Relaxed structures from a DFT study of Al(CH3)2Cl adsorbed on W(110)

They can include metastable forms and reference structures, such as a clean host or a free molecule. Learned potentials proposed many of the starting structures, and made any amorphous part.

A slab (AlC2ClH6W64), relaxed in rev-vdW-DF2 with the first 32 atoms held:
74
Lattice="10.9878 0 0 -3.6626 10.3594 0 0 0 25" pbc="T T F"
W 0 0 6
W 2.747 0 6
W 5.494 0 6
W 8.241 0 6
W -0.916 2.59 6
W 1.831 2.59 6
W 4.578 2.59 6
W 7.325 2.59 6
W -1.831 5.18 6
W 0.916 5.18 6
W 3.663 5.18 6
W 6.41 5.18 6
W -2.747 7.769 6
W 0 7.769 6
W 2.747 7.769 6
W 5.494 7.769 6
W 0.916 1.295 8.243
W 3.663 1.295 8.243
W 6.41 1.295 8.243
W 9.156 1.295 8.243
W 0 3.885 8.243
W 2.747 3.885 8.243
W 5.494 3.885 8.243
W 8.241 3.885 8.243
W -0.916 6.475 8.243
W 1.831 6.475 8.243
W 4.578 6.475 8.243
W 7.325 6.475 8.243
W -1.831 9.064 8.243
W 0.916 9.064 8.243
W 3.663 9.064 8.243
W 6.41 9.064 8.243
W 5.504 0.008 10.503
W 8.245 0.01 10.483
W -0.91 2.588 10.486
W 1.837 2.583 10.483
W 4.58 2.587 10.498
W 7.33 2.591 10.488
W 0.916 5.175 10.476
W 3.663 5.182 10.477
W 6.407 5.184 10.492
W 9.157 5.173 10.49
W -0.015 7.769 10.483
W 2.737 7.768 10.475
W 5.486 7.775 10.491
W 8.227 7.771 10.489
W -3.652 10.35 10.494
W -0.91 10.353 10.499
W 2.744 3.916 12.647
W 5.505 3.935 12.635
W -0.928 6.43 12.619
W 1.834 6.461 12.642
W 0.93 1.306 12.657
W 6.45 1.291 12.71
W 9.158 1.289 12.655
W 3.651 1.366 12.672
W 0.012 3.873 12.655
W 8.243 3.885 12.653
W 4.569 6.494 12.661
W 7.327 6.479 12.662
W 0.852 8.992 12.718
W -1.835 9.079 12.72
W 3.651 9.064 12.684
W 6.412 9.065 12.663
H -1.565 8.889 14.712
C -0.411 9.031 14.671
Cl 5.077 1.627 14.886
Al 2.408 9.711 14.917
H -0.114 8.146 15.257
H -0.312 9.93 15.302
C 2.499 9.376 16.843
H 2.888 8.365 17.037
H 1.512 9.466 17.322
H 3.175 10.1 17.324

A slab (AlC2ClH6W64), relaxed in rev-vdW-DF2 with the first 32 atoms held:
74
Lattice="10.9878 0 0 -3.6626 10.3594 0 0 0 25" pbc="T T F"
W 0 0 6
W 2.747 0 6
W 5.494 0 6
W 8.241 0 6
W -0.916 2.59 6
W 1.831 2.59 6
W 4.578 2.59 6
W 7.325 2.59 6
W -1.831 5.18 6
W 0.916 5.18 6
W 3.663 5.18 6
W 6.41 5.18 6
W -2.747 7.769 6
W 0 7.769 6
W 2.747 7.769 6
W 5.494 7.769 6
W 0.916 1.295 8.243
W 3.663 1.295 8.243
W 6.41 1.295 8.243
W 9.156 1.295 8.243
W 0 3.885 8.243
W 2.747 3.885 8.243
W 5.494 3.885 8.243
W 8.241 3.885 8.243
W -0.916 6.475 8.243
W 1.831 6.475 8.243
W 4.578 6.475 8.243
W 7.325 6.475 8.243
W -1.831 9.064 8.243
W 0.916 9.064 8.243
W 3.663 9.064 8.243
W 6.41 9.064 8.243
W 2.75 0.004 10.494
W 5.506 0.01 10.461
W -0.914 2.586 10.48
W 1.83 2.592 10.493
W 4.576 2.594 10.492
W 7.326 2.591 10.48
W 0.914 5.181 10.487
W 3.644 5.182 10.488
W 6.399 5.186 10.5
W 9.145 5.167 10.46
W -0.019 7.781 10.488
W 2.749 7.765 10.49
W 5.494 7.768 10.504
W 8.234 7.77 10.509
W -3.642 10.352 10.497
W 4.588 10.358 10.484
W 0.92 1.313 12.638
W 6.407 1.292 12.645
W 8.238 3.882 12.64
W -0.95 6.419 12.619
W 0.951 9.117 12.625
W 3.657 1.323 12.657
W 9.154 1.28 12.652
W 0 3.881 12.655
W 2.747 3.903 12.659
W 5.494 3.87 12.653
W 7.369 6.419 12.686
W 1.824 6.5 12.696
W 4.523 6.478 12.694
W 3.62 9.097 12.659
W 6.372 9.079 12.668
W -1.8 9.077 12.842
Cl 6.075 7.356 14.594
Al -0.203 7.876 14.781
H -2.684 9.738 14.769
C -1.862 9.124 15.227
H -2.394 8.396 15.861
H -1.31 9.842 15.853
H 1.37 6.77 16.488
C 0.485 7.418 16.565
H 0.77 8.327 17.12
H -0.281 6.887 17.151

A slab (AlC2ClH6W64), relaxed in rev-vdW-DF2 with the first 32 atoms held:
74
Lattice="10.9878 0 0 -3.6626 10.3594 0 0 0 25" pbc="T T F"
W 0 0 6
W 2.747 0 6
W 5.494 0 6
W 8.241 0 6
W -0.916 2.59 6
W 1.831 2.59 6
W 4.578 2.59 6
W 7.325 2.59 6
W -1.831 5.18 6
W 0.916 5.18 6
W 3.663 5.18 6
W 6.41 5.18 6
W -2.747 7.769 6
W 0 7.769 6
W 2.747 7.769 6
W 5.494 7.769 6
W 0.916 1.295 8.243
W 3.663 1.295 8.243
W 6.41 1.295 8.243
W 9.156 1.295 8.243
W 0 3.885 8.243
W 2.747 3.885 8.243
W 5.494 3.885 8.243
W 8.241 3.885 8.243
W -0.916 6.475 8.243
W 1.831 6.475 8.243
W 4.578 6.475 8.243
W 7.325 6.475 8.243
W -1.831 9.064 8.243
W 0.916 9.064 8.243
W 3.663 9.064 8.243
W 6.41 9.064 8.243
W 0.015 -0.001 10.488
W 2.747 0.002 10.487
W 5.5 -0.001 10.488
W 8.243 -0.001 10.482
W -0.916 2.59 10.482
W 1.83 2.595 10.486
W 4.579 2.59 10.492
W 7.329 2.587 10.492
W 0.913 5.181 10.48
W 3.658 5.179 10.485
W 6.408 5.179 10.486
W 9.146 5.187 10.498
W -0.014 7.776 10.5
W 2.746 7.769 10.481
W 5.498 7.756 10.482
W 8.234 7.775 10.5
W 3.67 1.305 12.64
W 5.485 3.871 12.643
W 8.243 3.855 12.641
W -0.892 6.459 12.631
W 4.569 6.472 12.642
W 0.952 9.073 12.634
W 6.409 9.06 12.643
W 0.915 1.304 12.65
W 6.412 1.288 12.661
W 9.161 1.283 12.656
W 0 3.878 12.652
W 2.737 3.888 12.655
W 1.835 6.473 12.653
W 3.676 9.063 12.654
W 7.304 6.459 12.759
W -1.823 9.089 12.791
H -0.544 9.342 14.698
Al 7.609 8.422 15.011
Cl 7.76 6.096 15.227
C -1.439 9.021 15.283
H -1.082 8.166 15.879
H -1.631 9.887 15.939
H 5.483 8.556 16.46
C 6.484 9.009 16.515
H 6.363 10.103 16.508
H 6.946 8.715 17.472

A slab (AlC2ClH6W64), relaxed in rev-vdW-DF2 with the first 32 atoms held:
74
Lattice="10.9878 0 0 -3.6626 10.3594 0 0 0 25" pbc="T T F"
W 0 0 6
W 2.747 0 6
W 5.494 0 6
W 8.241 0 6
W -0.916 2.59 6
W 1.831 2.59 6
W 4.578 2.59 6
W 7.325 2.59 6
W -1.831 5.18 6
W 0.916 5.18 6
W 3.663 5.18 6
W 6.41 5.18 6
W -2.747 7.769 6
W 0 7.769 6
W 2.747 7.769 6
W 5.494 7.769 6
W 0.916 1.295 8.243
W 3.663 1.295 8.243
W 6.41 1.295 8.243
W 9.156 1.295 8.243
W 0 3.885 8.243
W 2.747 3.885 8.243
W 5.494 3.885 8.243
W 8.241 3.885 8.243
W -0.916 6.475 8.243
W 1.831 6.475 8.243
W 4.578 6.475 8.243
W 7.325 6.475 8.243
W -1.831 9.064 8.243
W 0.916 9.064 8.243
W 3.663 9.064 8.243
W 6.41 9.064 8.243
W 2.733 0.009 10.497
W 8.242 0 10.489
W -0.904 2.58 10.495
W 1.831 2.592 10.485
W 4.583 2.59 10.488
W 7.33 2.589 10.489
W -1.829 5.177 10.485
W 0.914 5.183 10.482
W 3.66 5.176 10.492
W 6.412 5.178 10.491
W -0.014 7.78 10.492
W 2.742 7.771 10.487
W 5.479 7.762 10.469
W 8.234 7.766 10.482
W -3.645 10.352 10.498
W 1.834 10.358 10.488
W 3.692 1.316 12.627
W 9.142 1.284 12.649
W -0.001 3.91 12.641
W 2.758 3.907 12.637
W -0.915 6.456 12.638
W 7.331 6.46 12.65
W 6.388 9.039 12.641
W 0.934 9.066 12.645
W 6.417 1.302 12.659
W 5.502 3.891 12.663
W 8.241 3.878 12.66
W 1.834 6.483 12.655
W 4.584 6.491 12.651
W 3.664 9.066 12.663
W 0.942 1.327 12.757
W -1.838 9.049 12.777
H -0.237 9.096 14.982
Al -3.292 9.706 14.953
C -1.31 8.883 15.142
Cl 0.842 1.589 15.286
H -1.399 7.854 15.519
H -1.488 9.553 16.019
H 6.584 8.001 16.516
C 6.662 9.099 16.509
H 5.643 9.509 16.478
H 7.138 9.426 17.448

A slab (AlC2ClH6W64), relaxed in rev-vdW-DF2 with the first 32 atoms held:
74
Lattice="10.9878 0 0 -3.6626 10.3594 0 0 0 25" pbc="T T F"
W 0 0 6
W 2.747 0 6
W 5.494 0 6
W 8.241 0 6
W -0.916 2.59 6
W 1.831 2.59 6
W 4.578 2.59 6
W 7.325 2.59 6
W -1.831 5.18 6
W 0.916 5.18 6
W 3.663 5.18 6
W 6.41 5.18 6
W -2.747 7.769 6
W 0 7.769 6
W 2.747 7.769 6
W 5.494 7.769 6
W 0.916 1.295 8.243
W 3.663 1.295 8.243
W 6.41 1.295 8.243
W 9.156 1.295 8.243
W 0 3.885 8.243
W 2.747 3.885 8.243
W 5.494 3.885 8.243
W 8.241 3.885 8.243
W -0.916 6.475 8.243
W 1.831 6.475 8.243
W 4.578 6.475 8.243
W 7.325 6.475 8.243
W -1.831 9.064 8.243
W 0.916 9.064 8.243
W 3.663 9.064 8.243
W 6.41 9.064 8.243
W 8.25 0.004 10.483
W 1.834 2.587 10.488
W 4.575 2.592 10.484
W 7.325 2.592 10.486
W 10.07 2.584 10.491
W 0.895 5.163 10.455
W 3.66 5.183 10.488
W 6.394 5.19 10.497
W 9.151 5.179 10.484
W -2.743 7.771 10.487
W -0.006 7.77 10.485
W 2.763 7.775 10.498
W 5.484 7.775 10.498
W -3.657 10.357 10.488
W -0.904 10.351 10.497
W 1.834 10.352 10.5
W 6.418 1.333 12.632
W -0.003 3.892 12.645
W 5.483 3.88 12.644
W 1.795 6.418 12.593
W 7.353 6.484 12.63
W 6.416 9.082 12.642
W 0.924 1.296 12.662
W 3.671 1.308 12.66
W 9.165 1.305 12.651
W 2.751 3.869 12.666
W 8.243 3.893 12.659
W -0.913 6.473 12.66
W -1.812 9.07 12.662
W 0.908 9.084 12.721
W 3.699 9.07 12.692
W 4.563 6.472 12.818
H 5.825 6.388 14.711
Cl 2.393 9.162 14.895
Al 2.863 6.629 15.005
C 4.886 6.506 15.305
H 5.058 7.422 15.894
H 4.881 5.624 15.968
C 1.956 6.213 16.697
H 0.895 6.498 16.652
H 2.008 5.128 16.884
H 2.425 6.733 17.546
